Relaxed structures from a DFT study of Cl substituting for Al at the coincidence interface of RuAl(110) with Si-terminated 3C-SiC(111)

They can include metastable forms and reference structures, such as a clean host or a free molecule. Learned potentials proposed many of the starting structures, and made any amorphous part.

A periodic cell (Al77C80ClRu78Si80), relaxed in r2SCAN with the first 66 atoms held:
316
Lattice="-8.9482 8.4365 0 -5.9655 -12.6547 0 -0.5415 -0.1772 22.9711" pbc="T T T"
Si -8.289 -10.577 20.204
Si -5.266 -9.76 20.234
Si -10.53 -8.459 20.198
Si -4.512 -6.818 20.2
Si -12.781 -6.377 20.186
Si -9.772 -5.571 20.23
Si -6.78 -4.674 20.187
Si -14.988 -4.277 20.176
Si -3.815 -3.89 20.176
Si -11.979 -3.455 20.225
Si -9.026 -2.583 20.207
Si -6.049 -1.75 20.206
Si -3.044 -0.958 20.249
Si -11.249 -0.465 20.199
Si -8.294 0.38 20.213
Si -5.274 1.254 20.211
Si -10.504 2.497 20.154
Si -7.533 3.328 20.23
Si -9.776 5.386 20.202
Si -7.515 -7.658 20.253
C -7.003 -9.369 20.807
C -9.242 -7.257 20.842
C -3.278 -5.556 20.793
C -11.516 -5.171 20.834
C -8.513 -4.281 20.769
C -5.529 -3.414 20.829
C -2.553 -2.675 20.818
C -10.742 -2.168 20.755
C -12.961 -0.067 20.777
C -10.011 0.809 20.804
C -7.011 1.589 20.839
C -9.258 3.713 20.79
C -6.299 4.602 20.774
C -8.579 6.693 20.828
C -6.235 -6.356 20.936
C -13.73 -3.068 20.883
C -7.768 -1.312 20.882
C -4.812 -0.457 20.858
C -1.851 0.372 20.894
C -4.04 2.533 20.858
Ru -6.372 -0.106 22.499
Ru -6.388 -4.475 22.636
Ru -15.377 -4.432 22.608
Ru -3.488 -0.151 22.619
Ru -9.481 -8.559 22.699
Ru -6.478 -8.618 22.744
Ru -3.326 -4.41 22.695
Ru -9.369 -4.341 22.678
Ru -9.439 -0.077 22.74
Al -11.008 1.851 22.734
Al -10.937 -6.439 22.801
Ru -12.351 -4.352 22.76
Al -4.968 -2.362 22.795
Al -2.024 -2.256 22.817
Al -10.909 -2.214 22.808
Al -7.884 -2.237 22.832
Al -7.847 1.945 22.787
Ru -6.439 4.141 22.818
Al -7.944 6.161 22.79
Al -7.885 -10.7 22.891
Al -7.975 -6.51 22.857
Al -4.991 -6.472 22.894
Al -13.923 -2.303 22.874
Ru -12.575 -0.149 22.872
Al -4.851 2.02 22.853
Ru -9.382 3.953 22.886
Al -7.368 -4.186 1.828
Al -4.388 -4.205 1.833
Ru -5.878 -2.087 1.834
Al -4.418 0.019 1.849
Ru -8.9 2.179 1.819
Ru -8.885 6.32 1.833
Ru -5.901 -10.548 1.908
Al -10.318 -8.413 1.901
Al -7.411 -8.41 1.86
Ru -11.859 -6.305 1.892
Ru -8.896 -6.272 1.887
Ru -5.914 -6.304 1.927
Al -13.359 -4.204 1.899
Al -10.402 -4.171 1.91
Ru -11.871 -2.06 1.888
Ru -8.867 -2.087 1.857
Ru -2.932 -2.065 1.862
Al -10.329 0.018 1.903
Al -7.372 0.027 1.857
Al -1.395 -0.001 1.888
Ru -11.865 2.102 1.902
Ru -5.877 2.126 1.851
Ru -2.892 2.095 1.902
Al -4.477 -8.422 1.985
Al -7.351 4.245 1.985
Al -10.45 4.253 1.953
Al -7.362 -10.545 4.023
Ru -8.86 -8.429 3.984
Ru -5.922 -8.428 4.022
Al -10.37 -6.308 3.999
Al -7.391 -6.305 4.003
Al -4.406 -6.318 4.035
Ru -14.842 -4.216 3.997
Ru -11.878 -4.204 3.998
Ru -8.871 -4.19 3.964
Ru -5.887 -4.194 3.957
Ru -2.946 -4.201 3.997
Al -13.356 -2.088 4.032
Al -10.379 -2.083 3.991
Al -7.381 -2.082 3.978
Al -4.394 -2.084 3.998
Al -1.425 -2.098 4
Ru -11.856 0.028 4.011
Ru -8.873 0.033 3.974
Ru -5.893 0.016 3.956
Ru -2.906 0.009 3.988
Al -10.367 2.133 4.01
Al -7.413 2.133 3.968
Al -4.403 2.12 3.992
Ru -8.896 4.235 4
Ru -5.878 4.232 3.99
Al -7.409 6.333 3.985
Al -10.366 -4.199 6.048
Al -10.365 -8.428 6.064
Al -7.389 -8.434 6.118
Al -4.399 -8.417 6.103
Ru -11.89 -6.304 6.081
Ru -8.857 -6.311 6.082
Ru -5.902 -6.321 6.143
Al -13.374 -4.192 6.113
Al -7.386 -4.194 6.051
Al -4.405 -4.208 6.109
Ru -11.858 -2.083 6.143
Ru -8.894 -2.084 6.083
Ru -5.885 -2.105 6.089
Al -10.371 0.03 6.101
Al -7.391 0.011 6.072
Al -4.398 -0.001 6.067
Al -1.408 -0.001 6.121
Ru -11.859 2.141 6.148
Ru -8.888 2.143 6.139
Ru -5.922 2.111 6.06
Ru -2.893 2.095 6.087
Al -10.393 4.235 6.096
Al -7.376 4.228 6.076
Ru -8.881 6.327 6.143
Ru -5.888 -10.53 6.162
Ru -2.899 -2.098 6.152
Al -4.428 2.103 8.049
Al -10.35 -6.326 8.089
Ru -8.892 -4.208 8.13
Al -7.403 -2.097 8.114
Ru -5.915 4.235 8.143
Al -7.388 -10.553 8.236
Ru -8.867 -8.441 8.151
Ru -5.869 -8.393 8.23
Ru -5.932 -4.251 8.19
Ru -11.831 -4.217 8.172
Al -10.378 -2.056 8.237
Al -4.401 -2.137 8.235
Ru -8.873 0.045 8.196
Ru -5.869 -0.01 8.152
Ru -2.93 -0.027 8.244
Ru -11.869 0.078 8.244
Al -7.362 2.125 8.227
Ru -8.887 4.255 8.199
Al -7.42 -6.34 8.264
Al -4.409 -6.297 8.29
Ru -14.848 -4.237 8.257
Ru -2.902 -4.192 8.268
Al -13.31 -2.091 8.276
Al -1.421 -2.087 8.338
Al -10.362 2.139 8.315
Al -7.387 6.361 8.263
Al -7.355 -8.502 10.172
Al -7.539 -4.254 10.178
Al -13.198 -4.159 10.191
Al -4.509 -4.209 10.155
Al -10.313 -4.104 10.194
Al -10.376 0.066 10.23
Al -7.269 0.059 10.186
Al -10.269 4.209 10.216
Al -7.449 4.267 10.171
Al -4.416 -8.447 10.281
Ru -11.777 -6.415 10.291
Ru -9.092 -6.338 10.313
Ru -8.811 -2.063 10.291
Ru -6.004 -2.133 10.256
Al -4.457 -0.137 10.265
Al -1.512 0.074 10.259
Ru -5.686 2.092 10.263
Ru -3.016 2.163 10.296
Ru -5.86 -10.568 10.363
Ru -11.803 -2.061 10.453
Ru -8.769 2.09 10.534
Ru -11.958 2.203 10.635
Cl -10.535 -8.467 10.846
Ru -6.07 -6.292 10.82
Ru -2.891 -2.293 10.847
Ru -8.822 6.567 10.784
Si -12.72 -6.368 12.532
Si -10.403 2.411 12.529
Si -8.298 -10.528 12.575
Si -5.37 -9.77 12.582
Si -7.592 -7.573 12.647
Si -4.508 -6.825 12.605
Si -9.745 -5.506 12.575
Si -15.007 -4.185 12.613
Si -3.854 -3.775 12.648
Si -12 -3.293 12.618
Si -9.044 -2.534 12.621
Si -6.078 -1.652 12.572
Si -11.322 -0.58 12.634
Si -5.372 1.332 12.613
Si -7.628 3.251 12.607
Si -6.781 -4.619 12.672
Si -3.126 -0.775 12.699
Si -8.344 0.482 12.651
Si -9.811 5.441 12.661
Si -10.559 -8.462 12.976
C -3.282 -5.503 13.132
C -6.287 -6.346 13.203
C -11.508 -5.057 13.203
C -2.588 -2.514 13.215
C -8.52 6.725 13.162
C -7.079 -9.27 13.283
C -9.302 -7.182 13.345
C -8.522 -4.239 13.279
C -5.554 -3.362 13.29
C -13.754 -2.984 13.312
C -7.799 -1.245 13.272
C -4.848 -0.379 13.283
C -13.046 -0.073 13.271
C -1.83 0.432 13.274
C -10.084 0.747 13.307
C -9.323 3.769 13.301
C -6.361 4.589 13.284
C -10.733 -2.167 13.404
C -7.069 1.655 13.379
C -4.069 2.505 13.359
Si -3.302 -5.536 15.104
Si -11.522 -5.084 15.124
Si -8.542 6.712 15.126
Si -7.064 -9.295 15.17
Si -9.284 -7.189 15.226
Si -6.287 -6.367 15.154
Si -8.535 -4.242 15.167
Si -5.562 -3.389 15.166
Si -13.764 -2.983 15.176
Si -2.599 -2.546 15.159
Si -10.763 -2.152 15.229
Si -7.801 -1.274 15.166
Si -4.833 -0.417 15.172
Si -13.027 -0.056 15.158
Si -1.832 0.413 15.169
Si -10.048 0.779 15.176
Si -7.058 1.659 15.216
Si -4.064 2.496 15.231
Si -9.309 3.757 15.169
Si -6.341 4.603 15.183
C -5.038 -5.103 15.735
C -6.552 -10.991 15.796
C -8.781 -8.885 15.838
C -5.802 -8.051 15.792
C -11.041 -6.778 15.784
C -8.015 -5.937 15.794
C -13.268 -4.69 15.762
C -10.268 -3.856 15.819
C -7.287 -2.978 15.792
C -4.315 -2.123 15.781
C -12.514 -1.735 15.814
C -1.331 -1.302 15.754
C -9.52 -0.886 15.831
C -6.549 -0.03 15.831
C -3.559 0.803 15.827
C -11.783 1.221 15.767
C -8.808 2.067 15.799
C -5.808 2.924 15.826
C -11.047 4.188 15.751
C -8.065 5.026 15.783
Si -6.547 -10.996 17.684
Si -8.778 -8.886 17.719
Si -5.792 -8.063 17.697
Si -11.033 -6.788 17.683
Si -8.021 -5.951 17.697
Si -5.043 -5.114 17.652
Si -13.261 -4.688 17.665
Si -10.27 -3.851 17.705
Si -7.287 -2.988 17.681
Si -4.312 -2.146 17.683
Si -12.505 -1.735 17.695
Si -1.33 -1.317 17.677
Si -9.521 -0.883 17.697
Si -6.546 -0.031 17.708
Si -3.559 0.803 17.71
Si -11.77 1.212 17.664
Si -8.787 2.06 17.682
Si -5.8 2.925 17.701
Si -11.036 4.172 17.659
Si -8.05 5.01 17.683
C -8.277 -10.593 18.325
C -5.287 -9.766 18.32
C -10.517 -8.469 18.305
C -7.51 -7.629 18.342
C -4.55 -6.795 18.3
C -12.778 -6.375 18.295
C -9.767 -5.548 18.322
C -6.768 -4.69 18.291
C -15.006 -4.263 18.29
C -3.816 -3.844 18.276
C -12.016 -3.441 18.312
C -9.008 -2.579 18.314
C -6.038 -1.728 18.319
C -3.063 -0.898 18.336
C -11.255 -0.469 18.292
C -8.277 0.374 18.323
C -5.286 1.233 18.327
C -10.526 2.478 18.27
C -7.536 3.314 18.313
C -9.783 5.426 18.29

A periodic cell (Al77C80ClRu78Si80), relaxed in r2SCAN with the first 66 atoms held:
316
Lattice="-8.9482 8.4365 0 -5.9655 -12.6547 0 -0.5415 -0.1772 22.9711" pbc="T T T"
Si -8.289 -10.577 20.204
Si -5.266 -9.76 20.234
Si -10.53 -8.459 20.198
Si -4.512 -6.818 20.2
Si -12.781 -6.377 20.186
Si -9.772 -5.571 20.23
Si -6.78 -4.674 20.187
Si -14.988 -4.277 20.176
Si -3.815 -3.89 20.176
Si -11.979 -3.455 20.225
Si -9.026 -2.583 20.207
Si -6.049 -1.75 20.206
Si -3.044 -0.958 20.249
Si -11.249 -0.465 20.199
Si -8.294 0.38 20.213
Si -5.274 1.254 20.211
Si -10.504 2.497 20.154
Si -7.533 3.328 20.23
Si -9.776 5.386 20.202
Si -7.515 -7.658 20.253
C -7.003 -9.369 20.807
C -9.242 -7.257 20.842
C -3.278 -5.556 20.793
C -11.516 -5.171 20.834
C -8.513 -4.281 20.769
C -5.529 -3.414 20.829
C -2.553 -2.675 20.818
C -10.742 -2.168 20.755
C -12.961 -0.067 20.777
C -10.011 0.809 20.804
C -7.011 1.589 20.839
C -9.258 3.713 20.79
C -6.299 4.602 20.774
C -8.579 6.693 20.828
C -6.235 -6.356 20.936
C -13.73 -3.068 20.883
C -7.768 -1.312 20.882
C -4.812 -0.457 20.858
C -1.851 0.372 20.894
C -4.04 2.533 20.858
Ru -6.372 -0.106 22.499
Ru -6.388 -4.475 22.636
Ru -15.377 -4.432 22.608
Ru -3.488 -0.151 22.619
Ru -9.481 -8.559 22.699
Ru -6.478 -8.618 22.744
Ru -3.326 -4.41 22.695
Ru -9.369 -4.341 22.678
Ru -9.439 -0.077 22.74
Al -11.008 1.851 22.734
Al -10.937 -6.439 22.801
Ru -12.351 -4.352 22.76
Al -4.968 -2.362 22.795
Al -2.024 -2.256 22.817
Al -10.909 -2.214 22.808
Al -7.884 -2.237 22.832
Al -7.847 1.945 22.787
Ru -6.439 4.141 22.818
Al -7.944 6.161 22.79
Al -7.885 -10.7 22.891
Al -7.975 -6.51 22.857
Al -4.991 -6.472 22.894
Al -13.923 -2.303 22.874
Ru -12.575 -0.149 22.872
Al -4.851 2.02 22.853
Ru -9.382 3.953 22.886
Al -7.382 -4.174 1.829
Al -4.404 -4.194 1.834
Ru -5.891 -2.075 1.832
Ru -8.912 2.194 1.814
Ru -8.897 6.334 1.834
Ru -5.918 -10.536 1.911
Al -10.334 -8.4 1.903
Al -7.429 -8.4 1.861
Ru -11.872 -6.292 1.894
Ru -8.909 -6.261 1.887
Ru -5.932 -6.293 1.928
Al -13.372 -4.193 1.895
Al -10.417 -4.16 1.909
Ru -8.881 -2.075 1.854
Ru -2.945 -2.052 1.858
Ru -11.887 -2.047 1.883
Al -10.345 0.031 1.9
Al -7.386 0.039 1.856
Al -4.435 0.03 1.85
Al -1.415 0.011 1.887
Ru -11.883 2.116 1.9
Ru -5.888 2.14 1.851
Ru -2.904 2.108 1.905
Al -4.493 -8.409 1.985
Al -10.47 4.267 1.953
Al -7.362 4.262 1.985
Al -7.409 -10.523 4.045
Ru -8.892 -8.403 3.989
Ru -5.961 -8.405 4.018
Al -10.402 -6.284 4.001
Al -7.418 -6.277 4.013
Al -4.448 -6.292 4.035
Ru -14.871 -4.19 3.989
Ru -11.908 -4.179 3.996
Ru -8.905 -4.167 3.964
Ru -5.918 -4.164 3.96
Ru -2.978 -4.174 4
Al -13.385 -2.062 4.032
Al -10.418 -2.056 3.975
Al -7.412 -2.058 3.969
Al -4.423 -2.058 3.989
Al -1.455 -2.073 3.994
Ru -5.923 0.042 3.959
Ru -2.939 0.031 3.99
Ru -11.892 0.054 4.011
Ru -8.903 0.062 3.968
Al -4.421 2.141 3.996
Al -10.41 2.159 3.99
Al -7.429 2.157 3.966
Ru -8.928 4.259 3.995
Ru -5.903 4.251 3.994
Al -7.43 6.357 3.99
Al -10.407 -8.395 6.079
Al -7.43 -8.403 6.117
Al -4.473 -8.374 6.09
Ru -11.92 -6.28 6.093
Ru -8.909 -6.28 6.091
Al -13.406 -4.164 6.102
Al -10.413 -4.169 6.053
Al -7.435 -4.16 6.05
Al -4.457 -4.169 6.117
Ru -5.927 -2.073 6.074
Ru -2.946 -2.062 6.14
Ru -11.906 -2.038 6.142
Ru -8.959 -2.047 6.053
Al -4.46 0.031 6.089
Al -1.451 0.041 6.101
Al -10.41 0.073 6.096
Al -7.431 0.055 6.069
Ru -5.936 2.149 6.071
Ru -2.963 2.126 6.132
Ru -11.917 2.18 6.14
Ru -8.949 2.182 6.086
Al -10.437 4.279 6.11
Al -7.434 4.265 6.059
Ru -8.927 6.371 6.133
Ru -5.931 -10.5 6.162
Ru -5.955 -6.267 6.161
Al -7.499 -2.062 8.033
Al -10.407 -6.291 8.128
Ru -8.943 -4.17 8.142
Al -7.441 2.164 8.102
Al -7.44 -10.507 8.236
Ru -8.952 -8.411 8.182
Ru -5.95 -8.341 8.247
Ru -14.895 -4.196 8.24
Ru -11.885 -4.155 8.167
Ru -6.004 -4.178 8.214
Al -4.446 -2.081 8.225
Al -10.426 -2.011 8.228
Ru -5.94 0.003 8.187
Ru -2.964 0.006 8.216
Ru -11.964 0.127 8.201
Ru -8.956 0.089 8.165
Al -4.526 2.127 8.189
Al -10.435 2.214 8.242
Ru -8.921 4.324 8.202
Ru -5.978 4.274 8.157
Al -7.482 -6.295 8.28
Al -4.486 -6.231 8.307
Ru -2.985 -4.14 8.281
Al -1.467 -2.054 8.313
Al -13.379 -2.041 8.279
Al -7.428 6.414 8.264
Al -10.524 -8.524 10.147
Al -7.486 -8.45 10.183
Al -7.571 -4.185 10.204
Al -13.279 -4.084 10.186
Al -4.647 -4.066 10.192
Al -10.339 -4.023 10.194
Ru -6.104 -1.925 10.213
Al -4.419 -0.007 10.25
Al -10.583 0.182 10.177
Al -10.312 4.303 10.191
Al -7.411 4.36 10.189
Al -4.487 -8.391 10.266
Ru -11.827 -6.275 10.33
Ru -9.143 -6.286 10.347
Ru -8.803 -1.983 10.254
Al -1.526 0.068 10.252
Ru -2.99 2.139 10.331
Ru -8.892 2.215 10.308
Ru -5.929 -10.516 10.367
Ru -11.844 -2.005 10.45
Ru -6.08 2.013 10.361
Ru -3.091 -6.098 10.674
Ru -6.127 -6.265 10.849
Ru -2.942 -2.255 10.832
Ru -8.854 6.572 10.765
Cl -7.894 0.177 10.88
Si -10.357 2.387 12.471
Si -8.282 -10.55 12.591
Si -5.332 -9.789 12.578
Si -4.484 -6.848 12.611
Si -12.693 -6.384 12.551
Si -9.72 -5.513 12.581
Si -14.984 -4.197 12.613
Si -3.791 -3.828 12.643
Si -11.966 -3.306 12.614
Si -8.988 -2.544 12.621
Si -5.986 -1.732 12.611
Si -11.288 -0.621 12.605
Si -5.282 1.327 12.614
Si -7.513 3.267 12.603
Si -9.767 5.427 12.648
Si -10.495 -8.466 12.684
Si -7.552 -7.594 12.672
Si -6.752 -4.655 12.69
Si -3.08 -0.782 12.693
Si -8.223 0.324 12.986
C -3.22 -5.548 13.131
C -6.242 -6.372 13.22
C -11.477 -5.066 13.21
C -2.547 -2.542 13.2
C -9.259 3.734 13.24
C -8.489 6.711 13.162
C -7.041 -9.293 13.287
C -9.261 -7.197 13.317
C -8.486 -4.251 13.285
C -5.493 -3.422 13.304
C -13.721 -3.001 13.308
C -4.802 -0.402 13.286
C -13.002 -0.092 13.267
C -1.793 0.414 13.294
C -10.001 0.715 13.263
C -4.035 2.516 13.349
C -6.289 4.578 13.266
C -10.687 -2.186 13.399
C -7.701 -1.357 13.39
C -7.018 1.636 13.378
Si -3.266 -5.559 15.096
Si -11.494 -5.097 15.127
Si -9.267 3.739 15.134
Si -8.517 6.7 15.124
Si -7.036 -9.312 15.172
Si -9.262 -7.212 15.196
Si -6.261 -6.386 15.165
Si -8.506 -4.262 15.175
Si -5.52 -3.423 15.182
Si -13.736 -2.999 15.174
Si -2.57 -2.558 15.15
Si -10.73 -2.169 15.225
Si -7.742 -1.338 15.245
Si -4.798 -0.429 15.182
Si -12.998 -0.075 15.153
Si -1.803 0.399 15.176
Si -10.016 0.765 15.173
Si -7.012 1.655 15.239
Si -4.036 2.502 15.211
Si -6.285 4.592 15.156
C -5.001 -5.131 15.743
C -11.01 4.17 15.727
C -6.524 -11.006 15.8
C -8.754 -8.895 15.834
C -5.772 -8.069 15.794
C -11.008 -6.789 15.779
C -7.993 -5.959 15.79
C -13.243 -4.704 15.764
C -10.24 -3.869 15.822
C -7.243 -3.028 15.834
C -4.286 -2.14 15.783
C -12.484 -1.75 15.809
C -1.307 -1.318 15.757
C -9.485 -0.903 15.833
C -6.514 -0.043 15.849
C -3.533 0.8 15.822
C -11.748 1.2 15.756
C -8.775 2.053 15.789
C -5.774 2.918 15.827
C -8.029 5.008 15.758
Si -11.014 4.163 17.649
Si -6.53 -11.005 17.686
Si -8.762 -8.893 17.714
Si -5.774 -8.075 17.698
Si -11.015 -6.796 17.677
Si -8.007 -5.965 17.695
Si -5.021 -5.129 17.657
Si -13.246 -4.697 17.665
Si -10.253 -3.861 17.707
Si -7.263 -3.013 17.706
Si -4.292 -2.155 17.685
Si -12.488 -1.745 17.693
Si -1.315 -1.327 17.677
Si -9.504 -0.892 17.702
Si -6.523 -0.036 17.723
Si -3.542 0.8 17.707
Si -11.749 1.2 17.662
Si -8.768 2.053 17.681
Si -5.78 2.921 17.701
Si -8.031 5 17.669
C -8.262 -10.598 18.324
C -5.27 -9.775 18.321
C -10.501 -8.474 18.304
C -7.495 -7.639 18.341
C -4.53 -6.807 18.299
C -12.763 -6.384 18.29
C -9.753 -5.556 18.322
C -6.749 -4.711 18.3
C -14.992 -4.271 18.29
C -3.797 -3.854 18.271
C -12.002 -3.449 18.312
C -8.991 -2.588 18.317
C -6.021 -1.738 18.324
C -3.049 -0.903 18.334
C -11.239 -0.478 18.291
C -8.261 0.367 18.323
C -5.269 1.23 18.331
C -10.509 2.47 18.265
C -7.52 3.307 18.308
C -9.766 5.417 18.284
